Relaxed surfaces of VAs2Hf4C3 (P-3m1)

Miller indices refer to the conventional cell with roughly a = 3.4 Å, c = 14.5 Å. A slab's termination, or an adsorbate's site, needn't be the most stable one. Unless it was free, the lattice is the bulk crystal's, which may come from another functional.

A (10-12) slab (16 As, 24 C, 32 Hf and 8 V atoms), relaxed in PBEsol:
80
Lattice="3.3165 0 0 0 31.6079 0 0 0 25.9445" pbc="T T F"
As 0 11.484 7.218
As 0 27.288 7.218
Hf 1.658 9.341 7.809
Hf 1.658 25.145 7.809
C 0 7.977 8.284
C 0 23.781 8.284
Hf 1.658 6.355 8.836
Hf 1.658 22.159 8.836
V 1.658 12.437 8.866
V 1.658 28.241 8.866
C 0 4.846 9.078
C 0 20.649 9.078
Hf 1.658 3.329 9.538
Hf 1.658 19.133 9.538
C 0 1.69 9.733
C 0 17.494 9.733
As 0 13.892 10.023
As 0 29.696 10.023
Hf 1.658 0.281 10.097
Hf 1.658 16.085 10.097
As 1.658 10.473 10.153
As 1.658 26.277 10.153
Hf 0 8.387 10.543
Hf 0 24.191 10.543
C 1.658 6.948 10.99
C 1.658 22.752 10.99
V 0 11.775 11.328
V 0 27.579 11.328
Hf 0 5.332 11.39
Hf 0 21.135 11.39
C 1.658 3.757 11.683
C 1.658 19.561 11.683
Hf 0 2.192 12.039
Hf 0 17.996 12.039
C 1.658 0.497 12.299
C 1.658 16.301 12.299
Hf 0 14.824 12.714
Hf 0 30.628 12.714
As 0 9.63 12.943
As 0 25.434 12.943
As 1.658 12.582 13.001
As 1.658 28.386 13.001
Hf 1.658 7.388 13.23
Hf 1.658 23.192 13.23
C 0 5.911 13.646
C 0 21.715 13.646
Hf 1.658 4.216 13.906
Hf 1.658 20.02 13.906
C 0 2.651 14.261
C 0 18.455 14.261
Hf 1.658 1.077 14.554
V 1.658 10.437 14.616
Hf 1.658 16.881 14.554
V 1.658 26.241 14.616
C 0 15.264 14.954
C 0 31.068 14.954
Hf 1.658 13.825 15.401
Hf 1.658 29.629 15.401
Hf 0 6.128 15.848
As 0 11.739 15.792
Hf 0 21.932 15.848
As 0 27.543 15.792
As 1.658 8.32 15.921
As 1.658 24.124 15.921
C 1.658 4.718 16.212
C 1.658 20.522 16.212
Hf 0 3.079 16.407
Hf 0 18.883 16.407
C 1.658 1.563 16.867
C 1.658 17.367 16.867
Hf 0 0.053 17.109
V 0 9.775 17.078
Hf 0 15.857 17.109
V 0 25.579 17.078
C 1.658 14.236 17.66
C 1.658 30.039 17.66
Hf 0 12.871 18.136
Hf 0 28.675 18.136
As 1.658 10.728 18.726
As 1.658 26.532 18.726

A (0001) slab (4 As, 6 C, 8 Hf and 2 V atoms, net moment 0.1 μB), relaxed in PBEsol with the first 13 atoms held:
20
Lattice="3.3165 0 0 -1.6583 2.8722 0 0 0 42.478" pbc="T T F"
Hf 0 0 12.586
C 1.658 0.957 13.742
Hf 0 1.915 15.144
C 0 0 16.421
Hf 1.658 0.957 17.697
C 0 1.915 19.1
Hf 0 0 20.255
As 1.658 0.957 22.223
V 0 0 23.782
As 0 1.915 25.341
Hf 0 0 27.309
C 1.658 0.957 28.465
Hf 0 1.915 29.867
As 1.658 0.957 7.458
V 0 0 9.017
As 0 1.915 10.595
C 0 0 31.141
Hf 1.658 0.957 32.405
C 0 1.915 33.852
Hf 0 0 34.943

A (10-11) slab (16 As, 24 C, 32 Hf and 8 V atoms), relaxed in PBEsol:
80
Lattice="3.3165 0 0 0 30.0011 0 0 0 28.7526" pbc="T T F"
As 0 27.982 7.324
Hf 0 10.729 8.127
Hf 1.658 26.001 8.269
C 1.658 9.544 8.782
V 1.658 29.161 8.768
C 0 24.714 8.926
Hf 0 8.055 9.683
Hf 1.658 23.184 9.727
As 0 0.681 9.789
As 0 12.578 9.952
C 1.658 6.64 10.211
C 0 21.736 10.229
As 1.658 27.508 10.433
Hf 1.658 10.453 10.915
Hf 0 5.245 10.981
Hf 1.658 20.328 10.967
Hf 0 25.465 11.069
C 1.658 3.696 11.51
V 1.658 13.692 11.518
C 0 18.748 11.466
C 0 9.104 11.641
V 0 28.87 11.63
C 1.658 24.127 11.746
Hf 0 2.361 12.094
Hf 1.658 17.439 12.1
Hf 1.658 7.582 12.361
Hf 0 22.621 12.421
As 0 15.253 12.498
As 1.658 0.24 12.806
C 0 6.122 12.995
C 1.658 21.146 13.001
As 1.658 11.948 13.115
As 0 27.014 13.261
Hf 0 19.692 13.641
Hf 1.658 4.669 13.663
Hf 0 9.887 13.755
Hf 1.658 24.939 13.869
C 1.658 18.114 14.21
C 0 3.117 14.28
V 0 13.347 14.275
C 1.658 8.583 14.473
C 0 23.588 14.542
V 1.658 28.353 14.48
Hf 0 16.763 14.883
Hf 1.658 1.812 14.998
Hf 0 7.031 15.089
Hf 1.658 22.01 15.111
As 1.658 14.688 15.49
As 0 29.753 15.638
C 1.658 5.578 15.758
C 0 20.556 15.751
As 0 11.459 15.947
Hf 1.658 19.081 16.331
As 1.658 26.448 16.255
Hf 0 4.117 16.392
Hf 1.658 9.339 16.659
Hf 0 24.263 16.653
C 0 17.575 17.007
C 1.658 2.595 17.112
V 1.658 12.833 17.119
C 0 8.004 17.242
V 0 28.009 17.236
C 1.658 22.953 17.286
Hf 1.658 16.237 17.683
Hf 0 1.246 17.837
Hf 1.658 6.454 17.771
Hf 0 21.373 17.786
As 0 14.194 18.317
C 0 5.06 18.542
C 1.658 19.966 18.523
As 1.658 29.123 18.8
As 1.658 11.02 18.961
Hf 0 18.518 19.025
Hf 1.658 3.645 19.069
C 1.658 16.987 19.826
C 0 2.156 19.971
V 0 12.541 19.983
Hf 0 15.701 20.483
Hf 1.658 0.97 20.626
As 1.658 13.72 21.426

A (10-10) slab (16 As, 24 C, 32 Hf and 8 V atoms), relaxed in PBEsol:
80
Lattice="3.3165 0 0 0 29.446 0 0 0 29.3609" pbc="T T F"
Hf 0 11.046 7.657
Hf 0 25.769 7.657
C 1.658 10.003 8.515
C 1.658 24.726 8.515
As 0 13.191 9.137
As 0 27.914 9.137
Hf 0 8.698 9.666
Hf 0 23.421 9.666
C 1.658 7.396 10.431
C 1.658 22.119 10.431
Hf 1.658 11.266 10.459
V 1.658 14.52 10.535
Hf 1.658 25.989 10.459
V 1.658 29.243 10.535
As 0 1.479 11.175
As 0 16.202 11.175
Hf 0 6.167 11.44
C 0 10.073 11.411
Hf 0 20.89 11.44
C 0 24.796 11.411
C 1.658 4.744 12.243
C 1.658 19.467 12.243
Hf 1.658 8.701 12.383
As 1.658 13.114 12.389
Hf 1.658 23.424 12.383
As 1.658 27.837 12.389
Hf 0 3.548 13.065
Hf 0 18.271 13.065
C 0 7.384 13.268
V 0 14.7 13.296
C 0 22.107 13.268
V 0 29.423 13.296
Hf 0 11.199 13.354
Hf 0 25.922 13.354
As 1.658 1.577 14.127
As 1.658 16.3 14.127
Hf 1.658 6.083 14.188
Hf 1.658 20.806 14.188
C 1.658 10.051 14.289
C 1.658 24.774 14.289
C 0 4.672 15.072
C 0 19.395 15.072
Hf 0 8.64 15.173
As 0 13.146 15.233
Hf 0 23.363 15.173
As 0 27.869 15.233
Hf 1.658 3.524 16.007
Hf 1.658 18.247 16.007
V 1.658 0.023 16.065
C 1.658 7.339 16.092
V 1.658 14.746 16.065
C 1.658 22.062 16.092
Hf 1.658 11.175 16.296
Hf 1.658 25.898 16.296
As 0 1.609 16.972
Hf 0 6.022 16.978
As 0 16.332 16.972
Hf 0 20.745 16.978
C 0 9.979 17.118
C 0 24.702 17.118
Hf 1.658 8.556 17.921
Hf 1.658 23.279 17.921
C 1.658 4.65 17.95
C 1.658 19.373 17.95
As 1.658 13.244 18.186
As 1.658 27.967 18.186
V 0 0.203 18.826
V 0 14.926 18.826
Hf 0 3.457 18.902
C 0 7.327 18.93
Hf 0 18.18 18.902
C 0 22.05 18.93
Hf 1.658 6.025 19.695
Hf 1.658 20.748 19.695
As 1.658 1.532 20.224
As 1.658 16.255 20.224
C 0 4.72 20.846
C 0 19.443 20.846
Hf 1.658 3.677 21.704
Hf 1.658 18.4 21.704

A (0001) slab (12 As, 18 C, 24 Hf and 6 V atoms, net moment 1.6 μB), relaxed in PBEsol with the first 45 atoms held:
60
Lattice="5.7444 0 0 2.8722 4.9748 0 0 0 44.446" pbc="T T F"
Hf 0 0 12.586
Hf 2.872 1.658 12.586
Hf 5.744 3.317 12.586
C 3.83 0 13.742
C 0.957 1.658 13.742
C 3.83 3.317 13.742
Hf 1.915 0 15.144
Hf 4.787 1.658 15.144
Hf 1.915 3.317 15.144
C 0 0 16.421
C 2.872 1.658 16.421
C 5.744 3.317 16.421
Hf 3.83 0 17.697
Hf 0.957 1.658 17.697
Hf 3.83 3.317 17.697
C 1.915 0 19.1
C 4.787 1.658 19.1
C 1.915 3.317 19.1
Hf 0 0 20.255
Hf 2.872 1.658 20.255
Hf 5.744 3.317 20.255
As 3.83 0 22.223
As 0.957 1.658 22.223
As 3.83 3.317 22.223
V 0 0 23.782
V 2.872 1.658 23.782
V 5.744 3.317 23.782
As 1.915 0 25.341
As 4.787 1.658 25.341
As 1.915 3.317 25.341
Hf 0 0 27.309
Hf 2.872 1.658 27.309
Hf 5.744 3.317 27.309
C 3.83 0 28.465
C 0.957 1.658 28.465
C 3.83 3.317 28.465
Hf 1.915 0 29.867
Hf 4.787 1.658 29.867
Hf 1.915 3.317 29.867
C 0 0 31.144
C 2.872 1.658 31.144
C 5.744 3.317 31.144
Hf 3.83 0 32.42
Hf 0.957 1.658 32.42
Hf 3.83 3.317 32.42
As 3.83 0 7.465
As 0.957 1.658 7.465
V 5.618 0.22 9.086
V 2.745 1.439 9.086
V 5.998 3.317 9.086
As 4.729 1.759 10.594
As 2.031 3.317 10.594
As 4.729 4.874 10.594
C 4.776 1.678 33.85
C 1.938 3.317 33.85
C 4.776 4.955 33.85
Hf 2.896 1.699 34.97
Hf 5.697 3.317 34.97
Hf 2.896 4.934 34.97
As 3.83 3.317 36.87
